Relaxed structures: C2/m TaSb2(001) on P63mc CdS(10-10)

6 cells of TaSb2(001) on 4 of CdS(10-10), with [1-50] along [2-42-3]; the film is strained by +2.4% and −2.9% in the plane and +0.3% along its normal. The learned potential PET-MAD placed the film on the substrate, for up to three pairs of terminations. DFT then relaxed up to 6 Å on each side of the interface, with the rest of the substrate held and the rest of the film rigid, and the same atoms of each slab alone.

The interface (48 Cd, 48 S, 48 Sb and 24 Ta atoms), relaxed in r2SCAN+rVV10:
168
Lattice="8.2985 6.7608 0 -8.2985 6.7608 0 0 0 48" pbc="T T F"
S -2.075 4.019 6.998
S 2.075 4.019 6.998
S -2.075 10.78 6.998
S 2.075 10.78 6.998
Cd -6.221 6.305 7.75
Cd -2.071 6.305 7.75
Cd 2.078 6.305 7.75
Cd 6.227 6.305 7.75
Cd 0 3.365 8.239
Cd -4.149 10.125 8.239
Cd 0 10.125 8.239
Cd 4.149 10.125 8.239
S 0.002 0.775 8.387
S -4.147 7.536 8.387
S 0.002 7.536 8.387
S 4.151 7.536 8.387
S -4.149 4.176 10.704
S 0 4.176 10.704
S 4.149 4.176 10.704
S 0 10.937 10.704
Cd -4.149 6.713 10.806
Cd 0 6.713 10.806
Cd 4.149 6.713 10.806
Cd 0 13.474 10.806
Cd -2.075 3.383 11.931
Cd 2.075 3.383 11.931
S -6.224 7.603 11.931
S -2.075 7.603 11.931
S 2.075 7.603 11.931
S 6.224 7.603 11.931
Cd -2.075 10.144 11.931
Cd 2.075 10.144 11.931
S -2.075 4.223 14.326
S 2.075 4.223 14.326
Cd -6.224 6.764 14.326
Cd -2.075 6.764 14.326
Cd 2.075 6.764 14.326
Cd 6.224 6.763 14.326
S -2.075 10.984 14.326
S 2.075 10.984 14.326
S 0 0.842 15.524
Cd -4.149 3.383 15.524
Cd 0 3.383 15.524
Cd 4.149 3.383 15.524
S -4.149 7.603 15.524
S 0 7.603 15.524
S 4.149 7.603 15.524
Cd 0 10.144 15.524
Cd 0 0.003 17.919
S -4.149 4.223 17.919
S 0 4.223 17.919
S 4.149 4.223 17.919
Cd -4.149 6.763 17.919
Cd 0 6.764 17.919
Cd 4.149 6.763 17.919
S 0 10.984 17.919
Cd -2.075 3.383 19.117
Cd 2.075 3.383 19.117
S -6.224 7.603 19.117
S -2.075 7.603 19.117
S 2.075 7.603 19.117
S 6.224 7.603 19.117
Cd -2.075 10.144 19.117
Cd 2.075 10.144 19.117
S -2.075 4.223 21.513
S 2.075 4.223 21.513
Cd -6.224 6.764 21.513
Cd -2.075 6.764 21.513
Cd 2.075 6.764 21.513
Cd 6.224 6.763 21.513
S -2.075 10.984 21.513
S 2.075 10.984 21.513
Cd 0.003 3.146 22.338
Cd -4.138 9.978 22.541
S 4.151 7.636 22.649
S -4.163 7.482 22.698
Cd 0.005 10.092 22.689
Cd 4.125 10.16 22.738
S -0.021 7.546 22.808
S 0.005 0.783 22.891
S 4.115 4.362 24.711
S 0.186 11.461 24.793
Cd -3.883 6.31 24.922
Cd 4.043 6.842 25.026
S -3.853 3.836 25.205
Cd -0.258 6.98 25.332
Cd 0.115 0.512 25.839
Cd -1.872 10.593 25.91
S 0.415 4.638 26.013
S 1.998 7.868 26.131
S -2.415 7.971 26.101
Cd -1.722 3.079 26.423
Cd 1.747 10.439 26.406
Cd 3.528 3.504 26.948
S 5.736 6.568 26.941
S -5.422 6.704 26.957
Ta -1.139 1.212 28.437
Ta 0.274 4.605 28.382
Ta -3.821 8 28.392
Ta -5.13 4.831 28.514
Ta 1.724 8.245 28.486
Ta 5.781 4.835 28.606
Sb 1.615 2.21 28.948
Sb -1.064 9.128 28.859
Sb 4.446 9.073 28.935
Sb -2.398 5.614 28.996
Sb 2.945 5.681 28.974
Sb 0.32 12.374 28.989
Sb 0.312 6.654 30.509
Sb -1.061 3.22 30.585
Sb -5.181 6.68 30.643
Sb -3.854 9.996 30.564
Sb 1.753 10.083 30.645
Sb 5.872 6.689 30.686
Ta 0.32 0.792 31.138
Ta -3.821 4.208 31.134
Ta 1.649 4.168 31.113
Ta -2.457 7.552 31.108
Ta 3.091 7.613 31.12
Ta -1.055 10.984 31.136
Sb 1.839 2.187 33.128
Sb -2.31 5.567 33.128
Sb 3.222 5.567 33.128
Sb -0.927 8.948 33.128
Sb 4.605 8.947 33.128
Sb 0.456 12.328 33.128
Sb -1.093 1.329 33.625
Sb -5.243 4.709 33.625
Sb 0.29 4.709 33.625
Sb -3.86 8.09 33.625
Sb 1.673 8.09 33.625
Sb -2.477 11.47 33.625
Ta 0.433 2.696 35.613
Ta -3.716 6.077 35.613
Ta 1.816 6.077 35.613
Ta 7.348 6.077 35.613
Ta -2.333 9.457 35.613
Ta 3.199 9.457 35.613
Sb -2.317 3.665 36.184
Sb 3.215 3.665 36.184
Sb -6.466 7.045 36.184
Sb -0.934 7.045 36.184
Sb 4.598 7.045 36.184
Sb 0.449 10.425 36.184
Sb -0.904 1.255 37.814
Sb -5.053 4.635 37.814
Sb 0.479 4.635 37.814
Sb -3.67 8.016 37.814
Sb 1.862 8.016 37.814
Sb -2.287 11.396 37.814
Ta 1.867 2.197 38.337
Ta -2.282 5.578 38.337
Ta 3.25 5.578 38.337
Ta -0.899 8.958 38.337
Ta 4.633 8.958 38.337
Ta 0.484 12.339 38.337
Sb -2.068 3.514 40.356
Sb 3.465 3.514 40.356
Sb -6.217 6.894 40.356
Sb -0.685 6.894 40.356
Sb 4.848 6.894 40.356
Sb 0.698 10.275 40.356
Sb 0.756 2.631 41.015
Sb -3.393 6.011 41.015
Sb 2.139 6.011 41.015
Sb -2.01 9.392 41.015
Sb 3.522 9.392 41.015
Sb -0.627 12.772 41.015

The strained slab of C2/m TaSb2(001) alone (48 Sb and 24 Ta atoms), relaxed in r2SCAN+rVV10:
72
Lattice="8.2985 6.7608 0 -8.2985 6.7608 0 0 0 25.6" pbc="T T F"
Sb 1.765 2.205 6.577
Sb -2.384 5.586 6.576
Sb 3.148 5.586 6.576
Sb -1.001 8.966 6.577
Sb 4.531 8.966 6.577
Sb 0.382 12.346 6.576
Ta -0.92 1.269 6.685
Ta -5.069 4.649 6.685
Ta 0.463 4.65 6.685
Ta -3.686 8.03 6.685
Ta 1.846 8.03 6.685
Ta -2.303 11.41 6.685
Sb -1.057 3.281 8.591
Sb -5.206 6.662 8.591
Sb 0.326 6.662 8.591
Sb 5.858 6.662 8.591
Sb -3.823 10.042 8.591
Sb 1.709 10.042 8.591
Ta 0.32 0.801 9.018
Ta -3.83 4.181 9.018
Ta 1.703 4.181 9.018
Ta -2.447 7.561 9.018
Ta 3.086 7.561 9.018
Ta -1.063 10.941 9.018
Sb 1.86 2.171 11.066
Sb -2.289 5.552 11.066
Sb 3.243 5.552 11.066
Sb -0.906 8.932 11.066
Sb 4.626 8.932 11.066
Sb 0.477 12.312 11.066
Sb -1.072 1.313 11.562
Sb -5.221 4.694 11.562
Sb 0.311 4.694 11.562
Sb -3.838 8.074 11.562
Sb 1.694 8.074 11.562
Sb -2.455 11.455 11.562
Ta 0.454 2.681 13.55
Ta -3.695 6.061 13.55
Ta 1.837 6.061 13.55
Ta 7.37 6.061 13.55
Ta -2.312 9.441 13.55
Ta 3.22 9.441 13.55
Sb -2.296 3.649 14.121
Sb 3.236 3.649 14.121
Sb -6.445 7.03 14.121
Sb -0.913 7.03 14.121
Sb 4.62 7.03 14.121
Sb 0.47 10.41 14.121
Sb -0.882 1.24 15.752
Sb -5.032 4.62 15.752
Sb 0.501 4.62 15.752
Sb -3.649 8 15.752
Sb 1.884 8 15.752
Sb -2.266 11.381 15.752
Ta 1.888 2.182 16.274
Ta -2.261 5.563 16.274
Ta 3.271 5.562 16.274
Ta -0.878 8.943 16.274
Ta 4.654 8.943 16.274
Ta 0.505 12.323 16.274
Sb -2.046 3.499 18.293
Sb 3.486 3.499 18.293
Sb -6.196 6.879 18.293
Sb -0.663 6.879 18.293
Sb 4.869 6.879 18.293
Sb 0.72 10.259 18.293
Sb 0.777 2.616 18.952
Sb -3.372 5.996 18.952
Sb 2.16 5.996 18.952
Sb -1.989 9.376 18.952
Sb 3.543 9.376 18.952
Sb -0.606 12.757 18.952

The interface (48 Cd, 48 S, 48 Sb and 24 Ta atoms), relaxed in r2SCAN+rVV10:
168
Lattice="8.2985 6.7608 0 -8.2985 6.7608 0 0 0 50.4" pbc="T T F"
S -2.075 4.019 7.533
S 2.075 4.019 7.533
S -2.075 10.78 7.533
S 2.075 10.78 7.533
Cd -6.221 6.305 8.284
Cd -2.071 6.305 8.284
Cd 2.078 6.305 8.284
Cd 6.227 6.305 8.284
Cd 0 3.365 8.773
Cd -4.149 10.125 8.773
Cd 0 10.125 8.773
Cd 4.149 10.125 8.773
S 0.002 0.775 8.921
S -4.147 7.536 8.921
S 0.002 7.536 8.921
S 4.151 7.536 8.921
S -4.149 4.176 11.238
S 0 4.176 11.238
S 4.149 4.176 11.238
S 0 10.937 11.238
Cd -4.149 6.713 11.341
Cd 0 6.713 11.341
Cd 4.149 6.713 11.341
Cd 0 13.474 11.341
Cd -2.075 3.383 12.465
Cd 2.075 3.383 12.465
S -6.224 7.603 12.465
S -2.075 7.603 12.465
S 2.075 7.603 12.465
S 6.224 7.603 12.465
Cd -2.075 10.144 12.465
Cd 2.075 10.144 12.465
S -2.075 4.223 14.86
S 2.075 4.223 14.86
Cd -6.224 6.764 14.86
Cd -2.075 6.764 14.86
Cd 2.075 6.764 14.86
Cd 6.224 6.763 14.86
S -2.075 10.984 14.86
S 2.075 10.984 14.86
S 0 0.842 16.058
Cd -4.149 3.383 16.058
Cd 0 3.383 16.058
Cd 4.149 3.383 16.058
S -4.149 7.603 16.058
S 0 7.603 16.058
S 4.149 7.603 16.058
Cd 0 10.144 16.058
Cd 0 0.003 18.454
S -4.149 4.223 18.454
S 0 4.223 18.454
S 4.149 4.223 18.454
Cd -4.149 6.763 18.454
Cd 0 6.764 18.454
Cd 4.149 6.763 18.454
S 0 10.984 18.454
Cd -2.075 3.383 19.651
Cd 2.075 3.383 19.651
S -6.224 7.603 19.651
S -2.075 7.603 19.651
S 2.075 7.603 19.651
S 6.224 7.603 19.651
Cd -2.075 10.144 19.651
Cd 2.075 10.144 19.651
S -2.075 4.223 22.047
S 2.075 4.223 22.047
Cd -6.224 6.764 22.047
Cd -2.075 6.764 22.047
Cd 2.075 6.764 22.047
Cd 6.224 6.763 22.047
S -2.075 10.984 22.047
S 2.075 10.984 22.047
Cd -0.018 3.326 23.218
Cd 4.146 3.413 23.245
S -4.148 7.635 23.213
S 0 7.636 23.179
Cd 4.155 10.08 23.167
S -0.003 0.781 23.334
S 4.147 7.546 23.28
Cd 0.013 10.181 23.259
S -4.054 4.192 25.502
Cd -0.108 6.707 25.512
S -0.136 4.163 25.607
Cd -4.041 6.718 25.569
S 4.12 4.224 25.666
Cd 4.176 6.787 25.713
S 0.025 10.938 25.678
Cd -0.038 13.464 25.773
Cd 1.992 3.302 26.68
S 1.958 7.647 26.719
Cd -2.139 9.849 26.662
Cd 2.191 10.22 26.811
S -2.037 7.383 26.937
S -6.138 7.499 26.854
S 6.213 7.683 26.98
Cd -2.126 3.544 27.151
Sb -4.368 3.881 29.11
Sb -4.752 7.737 29.113
Sb 4.987 7.02 29.198
Sb 0.969 7.626 29.202
Sb -1.438 10.856 29.166
Sb 0.895 3.784 29.29
Ta -2.901 2.508 31.028
Ta 2.628 2.576 31.147
Ta -4.208 5.879 31.095
Ta 6.805 5.924 31.145
Ta -0.109 9.361 31.113
Ta 1.279 5.794 31.168
Sb -0.128 1.592 31.515
Sb -1.508 4.977 31.588
Sb 4.042 4.971 31.618
Sb -2.846 8.368 31.561
Sb 2.682 8.37 31.62
Sb 1.295 11.77 31.591
Sb -4.214 3.947 33.217
Sb -5.606 7.346 33.22
Sb -0.097 7.354 33.224
Sb 5.458 7.375 33.229
Sb 1.321 3.947 33.326
Sb -1.453 10.752 33.265
Ta -1.453 3.043 33.76
Ta -2.885 6.415 33.76
Ta 2.667 6.412 33.764
Ta -4.223 9.797 33.76
Ta 1.276 9.816 33.75
Ta -0.079 13.183 33.783
Sb 0.065 1.672 35.766
Sb -1.318 5.052 35.766
Sb 4.215 5.052 35.766
Sb -2.701 8.433 35.766
Sb 2.832 8.433 35.766
Sb 1.448 11.813 35.766
Sb -2.867 2.53 36.262
Sb 2.665 2.53 36.262
Sb -4.25 5.91 36.262
Sb 1.282 5.91 36.262
Sb 6.814 5.91 36.262
Sb -0.101 9.291 36.262
Ta -1.338 1.166 38.266
Ta -2.722 4.547 38.266
Ta 2.811 4.547 38.266
Ta -4.105 7.927 38.266
Ta 1.428 7.927 38.266
Ta 0.045 11.308 38.266
Sb 0.064 3.627 38.72
Sb -6.852 7.008 38.72
Sb -1.319 7.008 38.72
Sb 4.213 7.008 38.72
Sb -2.702 10.388 38.72
Sb 2.83 10.388 38.72
Sb -2.739 2.577 40.518
Sb 2.793 2.577 40.518
Sb -4.122 5.957 40.518
Sb 1.41 5.957 40.518
Sb 6.943 5.957 40.518
Sb 0.027 9.337 40.518
Ta 0.087 1.685 40.798
Ta -1.296 5.066 40.798
Ta 4.237 5.065 40.798
Ta -2.679 8.446 40.798
Ta 2.854 8.446 40.798
Ta 1.471 11.826 40.798
Sb -0.915 3.23 42.863
Sb -7.83 6.611 42.863
Sb -2.298 6.611 42.863
Sb 3.234 6.611 42.863
Sb -3.681 9.991 42.863
Sb 1.851 9.991 42.863

The strained slab of C2/m TaSb2(001) alone (48 Sb and 24 Ta atoms), relaxed in r2SCAN+rVV10:
72
Lattice="8.2985 6.7608 0 -8.2985 6.7608 0 0 0 26.88" pbc="T T F"
Sb -3.093 4.362 6.612
Sb 2.44 4.364 6.612
Sb -5.935 7.119 6.638
Sb -0.404 7.12 6.638
Sb 5.128 7.118 6.638
Sb -0.326 11.125 6.612
Ta -2.88 2.357 8.54
Ta 2.652 2.358 8.539
Ta -4.355 5.908 8.547
Ta 1.177 5.908 8.546
Ta 6.709 5.908 8.547
Ta -0.114 9.118 8.539
Sb -0.137 1.534 9.006
Sb -1.484 4.927 9.007
Sb 4.048 4.927 9.007
Sb -2.904 8.295 9.006
Sb 2.628 8.295 9.006
Sb 1.283 11.688 9.007
Sb -4.263 3.896 10.629
Sb 1.27 3.896 10.629
Sb -1.497 10.656 10.629
Sb -5.639 7.284 10.735
Sb -0.106 7.284 10.734
Sb 5.426 7.284 10.735
Ta -1.521 2.958 11.166
Ta -2.902 6.366 11.161
Ta 2.63 6.366 11.162
Ta -4.287 9.718 11.166
Ta 1.245 9.718 11.166
Ta -0.136 13.127 11.162
Sb 0.028 1.602 13.173
Sb -1.356 4.982 13.173
Sb 4.177 4.982 13.173
Sb -2.739 8.362 13.173
Sb 2.794 8.362 13.173
Sb 1.411 11.743 13.173
Sb -2.905 2.459 13.67
Sb 2.627 2.459 13.67
Sb -4.288 5.84 13.67
Sb 1.244 5.84 13.67
Sb 6.776 5.84 13.67
Sb -0.139 9.22 13.67
Ta -2.759 4.476 15.673
Ta 2.773 4.476 15.673
Ta -4.143 7.857 15.673
Ta 1.39 7.857 15.673
Ta 6.922 7.857 15.673
Ta 0.007 11.237 15.673
Sb 0.026 3.557 16.128
Sb -6.889 6.937 16.128
Sb -1.357 6.937 16.128
Sb 4.175 6.937 16.128
Sb -2.74 10.318 16.128
Sb 2.792 10.318 16.128
Sb -2.777 2.506 17.926
Sb 2.755 2.506 17.926
Sb -4.16 5.887 17.926
Sb 1.372 5.887 17.926
Sb 6.905 5.886 17.926
Sb -0.011 9.267 17.926
Ta 0.05 1.615 18.205
Ta -1.334 4.995 18.205
Ta 4.199 4.995 18.205
Ta -2.717 8.375 18.205
Ta 2.816 8.375 18.205
Ta 1.433 11.756 18.205
Sb -0.953 3.16 20.27
Sb -7.868 6.54 20.27
Sb -2.336 6.54 20.27
Sb 3.196 6.54 20.27
Sb -3.719 9.921 20.27
Sb 1.813 9.921 20.27

The interface (48 Cd, 48 S, 48 Sb and 24 Ta atoms), relaxed in r2SCAN+rVV10:
168
Lattice="8.2985 6.7608 0 -8.2985 6.7608 0 0 0 48" pbc="T T F"
S -2.075 4.019 6.977
S 2.075 4.019 6.977
S -2.075 10.78 6.977
S 2.075 10.78 6.977
Cd -6.221 6.305 7.729
Cd -2.071 6.305 7.729
Cd 2.078 6.305 7.729
Cd 6.227 6.305 7.729
Cd 0 3.365 8.217
Cd -4.149 10.125 8.217
Cd 0 10.125 8.217
Cd 4.149 10.125 8.217
S 0.002 0.775 8.366
S -4.147 7.536 8.366
S 0.002 7.536 8.366
S 4.151 7.536 8.366
S -4.149 4.176 10.682
S 0 4.176 10.682
S 4.149 4.176 10.682
S 0 10.937 10.682
Cd -4.149 6.713 10.785
Cd 0 6.713 10.785
Cd 4.149 6.713 10.785
Cd 0 13.474 10.785
Cd -2.075 3.383 11.909
Cd 2.075 3.383 11.909
S -6.224 7.603 11.909
S -2.075 7.603 11.909
S 2.075 7.603 11.909
S 6.224 7.603 11.909
Cd -2.075 10.144 11.909
Cd 2.075 10.144 11.909
S -2.075 4.223 14.304
S 2.075 4.223 14.304
Cd -6.224 6.764 14.304
Cd -2.075 6.764 14.304
Cd 2.075 6.764 14.304
Cd 6.224 6.763 14.304
S -2.075 10.984 14.304
S 2.075 10.984 14.304
S 0 0.842 15.502
Cd -4.149 3.383 15.502
Cd 0 3.383 15.502
Cd 4.149 3.383 15.502
S -4.149 7.603 15.502
S 0 7.603 15.502
S 4.149 7.603 15.502
Cd 0 10.144 15.502
Cd 0 0.003 17.898
S -4.149 4.223 17.898
S 0 4.223 17.898
S 4.149 4.223 17.898
Cd -4.149 6.763 17.898
Cd 0 6.764 17.898
Cd 4.149 6.763 17.898
S 0 10.984 17.898
Cd -2.075 3.383 19.096
Cd 2.075 3.383 19.096
S -6.224 7.603 19.096
S -2.075 7.603 19.096
S 2.075 7.603 19.096
S 6.224 7.603 19.096
Cd -2.075 10.144 19.096
Cd 2.075 10.144 19.096
S -2.075 4.223 21.491
S 2.075 4.223 21.491
Cd -6.224 6.764 21.491
Cd -2.075 6.764 21.491
Cd 2.075 6.764 21.491
Cd 6.224 6.763 21.491
S -2.075 10.984 21.491
S 2.075 10.984 21.491
S -0.002 7.605 22.647
Cd -4.156 10.131 22.642
S -0.02 0.844 22.685
Cd -4.137 3.383 22.691
Cd 0 3.394 22.697
S -4.149 7.6 22.653
S 4.173 7.604 22.674
Cd -0.002 10.139 22.679
S 4.103 4.224 25.031
Cd -4.118 6.773 25.049
Cd 0.022 6.771 25.049
S -4.069 4.207 25.101
S 0.025 4.194 25.101
Cd 4.148 6.762 25.062
Cd 8.257 6.752 25.062
S -0.11 10.977 25.095
Cd -2.175 9.87 26.046
S 2.114 7.635 26.127
Cd 2.051 10.11 26.072
Cd 2.09 3.215 26.197
S -6.26 7.489 26.182
S -2.048 7.435 26.313
Cd -2.053 3.456 26.434
S 6.21 7.584 26.447
Sb 6.249 6.67 28.824
Sb -4.684 7.134 28.784
Sb 0.642 7.136 28.829
Sb -3.166 10.698 28.811
Sb 2.35 10.889 28.839
Sb -0.581 4.08 28.898
Sb 2.289 3.042 29.32
Sb -0.411 9.753 29.438
Sb -3.284 3.032 29.471
Sb 3.399 6.449 29.523
Sb -7.505 6.453 29.526
Sb -2.069 6.448 29.732
Ta 3.789 4.361 31.376
Ta 5.139 7.732 31.371
Ta -5.892 7.772 31.384
Ta 1.04 11.136 31.431
Ta -1.782 4.341 31.501
Ta -0.372 7.762 31.494
Sb -0.402 1.891 31.943
Sb -4.535 5.302 31.992
Sb 0.986 5.288 31.971
Sb -3.151 8.671 31.964
Sb 2.388 8.673 31.967
Sb -1.75 12.055 31.975
Sb -3.115 2.882 33.593
Sb 2.441 2.92 33.556
Sb -7.234 6.308 33.587
Sb -1.712 6.288 33.643
Sb 3.819 6.286 33.565
Sb -0.315 9.688 33.608
Ta -0.346 3.836 34.137
Ta -4.495 7.216 34.137
Ta 1.037 7.216 34.137
Ta 6.569 7.216 34.137
Ta -3.112 10.597 34.137
Ta 2.42 10.597 34.137
Sb -0.203 1.827 36.127
Sb -4.352 5.207 36.127
Sb 1.18 5.207 36.127
Sb -2.969 8.588 36.127
Sb 2.564 8.588 36.127
Sb -1.586 11.968 36.127
Sb -1.752 4.349 36.624
Sb 3.78 4.349 36.624
Sb -5.901 7.73 36.624
Sb -0.369 7.73 36.624
Sb 5.163 7.73 36.624
Sb 1.014 11.11 36.624
Ta -1.604 2.339 38.638
Ta -5.754 5.72 38.638
Ta -0.221 5.72 38.638
Ta 5.311 5.72 38.638
Ta -4.371 9.1 38.638
Ta 1.162 9.1 38.638
Sb 1.188 3.233 39.066
Sb -2.961 6.614 39.066
Sb 2.571 6.614 39.066
Sb 8.104 6.613 39.066
Sb -1.578 9.994 39.066
Sb 3.954 9.994 39.066
Ta -0.273 1.838 41.004
Sb -1.589 4.301 41.036
Sb 3.944 4.301 41.036
Ta -4.423 5.219 41.004
Ta 1.11 5.219 41.004
Sb -5.738 7.682 41.036
Sb -0.205 7.682 41.036
Sb 5.327 7.682 41.036
Ta -3.04 8.599 41.004
Ta 2.493 8.599 41.004
Sb 1.178 11.062 41.036
Ta -1.657 11.979 41.004

The strained slab of C2/m TaSb2(001) alone (48 Sb and 24 Ta atoms), relaxed in r2SCAN+rVV10:
72
Lattice="8.2985 6.7608 0 -8.2985 6.7608 0 0 0 25.6" pbc="T T F"
Sb -0.694 3.945 6.666
Sb 4.838 3.945 6.666
Sb -4.841 7.33 6.667
Sb 0.691 7.33 6.667
Sb 6.223 7.33 6.667
Sb 2.072 10.706 6.666
Sb -3.372 3.059 7.41
Sb 2.161 3.059 7.41
Sb -7.518 6.438 7.407
Sb -1.985 6.438 7.407
Sb 3.547 6.438 7.407
Sb -0.605 9.82 7.41
Ta -1.736 4.367 9.343
Ta 3.796 4.367 9.343
Ta -5.886 7.747 9.343
Ta -0.353 7.747 9.343
Ta 5.179 7.747 9.343
Ta 1.03 11.127 9.343
Sb -0.373 1.91 9.87
Sb -4.522 5.29 9.87
Sb 1.01 5.29 9.87
Sb -3.139 8.671 9.87
Sb 2.393 8.671 9.87
Sb -1.756 12.051 9.87
Sb -3.077 2.913 11.504
Sb 2.455 2.913 11.504
Sb -7.226 6.294 11.503
Sb -1.694 6.294 11.503
Sb 3.839 6.294 11.503
Sb -0.311 9.674 11.504
Ta -0.33 3.833 12.045
Ta -4.479 7.213 12.045
Ta 1.053 7.213 12.045
Ta 6.586 7.213 12.045
Ta -3.096 10.594 12.045
Ta 2.436 10.594 12.045
Sb -0.186 1.824 14.035
Sb -4.335 5.204 14.035
Sb 1.197 5.204 14.035
Sb -2.952 8.585 14.035
Sb 2.58 8.585 14.035
Sb -1.569 11.965 14.035
Sb -1.735 4.346 14.531
Sb 3.797 4.346 14.531
Sb -5.885 7.727 14.531
Sb -0.352 7.727 14.531
Sb 5.18 7.727 14.531
Sb 1.031 11.107 14.531
Ta -1.588 2.337 16.545
Ta -5.737 5.717 16.545
Ta -0.205 5.717 16.545
Ta 5.328 5.717 16.545
Ta -4.354 9.097 16.545
Ta 1.178 9.097 16.545
Sb 1.205 3.23 16.973
Sb -2.945 6.611 16.973
Sb 2.588 6.611 16.973
Sb -1.561 9.991 16.973
Sb 3.971 9.991 16.973
Sb -0.178 13.372 16.973
Ta -0.257 1.836 18.912
Sb -1.572 4.298 18.943
Sb 3.96 4.298 18.943
Ta -4.406 5.216 18.912
Ta 1.126 5.216 18.912
Sb -5.721 7.679 18.943
Sb -0.189 7.679 18.943
Sb 5.343 7.679 18.943
Ta -3.023 8.596 18.912
Ta 2.509 8.596 18.912
Sb 1.194 11.059 18.943
Ta -1.64 11.977 18.912
